Relaxed crystal structures

Nd2Rh3Ge5 (Ibam), relaxed in PBE:
{"group": "Ibam", "cell": {"a": 10.174, "b": 12.099, "c": 6.078}, "sites": [["Nd", "8j", 0.2313, 0.3667, 0], ["Rh", "4a", 0, 0, 0.25], ["Rh", "8j", 0.1065, 0.6405, 0], ["Ge", "4b", 0.5, 0, 0.25], ["Ge", "8g", 0, 0.2231, 0.25], ["Ge", "8j", 0.1604, 0.0991, 0]]}

NdRhSn (P-62m), relaxed in PBE:
{"group": "P-62m", "cell": {"a": 7.497, "c": 4.177}, "sites": [["Nd", "3f", 0.5872, 0, 0], ["Sn", "3g", 0.2502, 0, 0.5], ["Rh", "1a", 0, 0, 0], ["Rh", "2d", "1/3", "2/3", 0.5]]}

HoRhSn (P-62m), relaxed in PBE:
{"group": "P-62m", "cell": {"a": 7.577, "c": 3.805}, "sites": [["Ho", "3f", 0.5949, 0, 0], ["Sn", "3g", 0.2628, 0, 0.5], ["Rh", "1a", 0, 0, 0], ["Rh", "2d", "1/3", "2/3", 0.5]]}

HfRhSn (P-62c), relaxed in PBE:
{"group": "P-62c", "cell": {"a": 7.388, "c": 7.236}, "sites": [["Hf", "6h", 0.6124, 0.0184, 0.25], ["Sn", "6g", 0.2708, 0, 0], ["Rh", "2b", 0, 0, 0.25], ["Rh", "4f", "1/3", "2/3", 0.0367]]}

HoRhPb (P-62m), relaxed in PBE:
{"group": "P-62m", "cell": {"a": 7.787, "c": 3.763}, "sites": [["Ho", "3f", 0.5981, 0, 0], ["Pb", "3g", 0.2682, 0, 0.5], ["Rh", "1a", 0, 0, 0], ["Rh", "2d", "1/3", "2/3", 0.5]]}

HoRhGa2 (Cmcm), relaxed in PBE:
{"group": "Cmcm", "cell": {"a": 4.318, "b": 9.991, "c": 6.77}, "sites": [["Ho", "4c", 0, 0.4199, 0.25], ["Rh", "4c", 0, 0.7042, 0.25], ["Ga", "8f", 0, 0.1355, 0.0545]]}

NdRhAl4Si2 (P4/mmm), relaxed in PBE:
{"group": "P4/mmm", "cell": {"a": 4.243, "c": 8.045}, "sites": [["Nd", "1a", 0, 0, 0], ["Rh", "1b", 0, 0, 0.5], ["Al", "4i", 0, 0.5, 0.3319], ["Si", "2h", 0.5, 0.5, 0.1441]]}

LuRhSn (P-62m), relaxed in PBE:
{"group": "P-62m", "cell": {"a": 7.603, "c": 3.679}, "sites": [["Lu", "3f", 0.5995, 0, 0], ["Sn", "3g", 0.2677, 0, 0.5], ["Rh", "1a", 0, 0, 0], ["Rh", "2d", "1/3", "2/3", 0.5]]}

LuMgRhSn (F-43m), relaxed in PBE:
{"group": "F-43m", "cell": {"a": 6.74}, "sites": [["Sn", "4a", 0, 0, 0], ["Lu", "4b", 0.5, 0.5, 0.5], ["Rh", "4c", 0.25, 0.25, 0.25], ["Mg", "4d", 0.75, 0.75, 0.75]]}

LuMgRhSn (F-43m), relaxed in PBE:
{"group": "F-43m", "cell": {"a": 6.865}, "sites": [["Mg", "4a", 0, 0, 0], ["Lu", "4b", 0.5, 0.5, 0.5], ["Rh", "4c", 0.25, 0.25, 0.25], ["Sn", "4d", 0.75, 0.75, 0.75]]}

TmRhSn (P-62m), relaxed in PBE:
{"group": "P-62m", "cell": {"a": 7.599, "c": 3.719}, "sites": [["Tm", "3f", 0.5974, 0, 0], ["Sn", "3g", 0.2661, 0, 0.5], ["Rh", "1a", 0, 0, 0], ["Rh", "2d", "1/3", "2/3", 0.5]]}

Tm4Rh7Sn6 (Im-3m), relaxed in PBE:
{"group": "Im-3m", "cell": {"a": 8.728}, "sites": [["Tm", "8c", 0.25, 0.25, 0.25], ["Rh", "2a", 0, 0, 0], ["Rh", "12d", 0.25, 0, 0.5], ["Sn", "12e", 0.3147, 0, 0]]}

Tm2RhSn2 (C2/m), relaxed in PBE:
{"group": "C2/m", "cell": {"a": 10.821, "b": 4.453, "c": 10.878, "beta": 115.83}, "sites": [["Tm", "4i", -0.0034, 0, 0.3281], ["Tm", "4i", 0.1843, 0, 0.1281], ["Rh", "4i", 0.2796, 0, 0.6743], ["Sn", "4i", 0.3456, 0, 0.4507], ["Sn", "4i", 0.4649, 0, 0.1152]]}

TbRhSn (P-62m), relaxed in PBE:
{"group": "P-62m", "cell": {"a": 7.6, "c": 3.847}, "sites": [["Tb", "3f", 0.5936, 0, 0], ["Sn", "3g", 0.2613, 0, 0.5], ["Rh", "1a", 0, 0, 0], ["Rh", "2d", "1/3", "2/3", 0.5]]}

Tb2RhSn2 (C2/m), relaxed in PBE:
{"group": "C2/m", "cell": {"a": 11.01, "b": 4.509, "c": 10.989, "beta": 116.15}, "sites": [["Tb", "4i", -0.0017, 0, 0.3291], ["Tb", "4i", 0.1858, 0, 0.1261], ["Rh", "4i", 0.278, 0, 0.671], ["Sn", "4i", 0.3449, 0, 0.4494], ["Sn", "4i", 0.4696, 0, 0.1172]]}
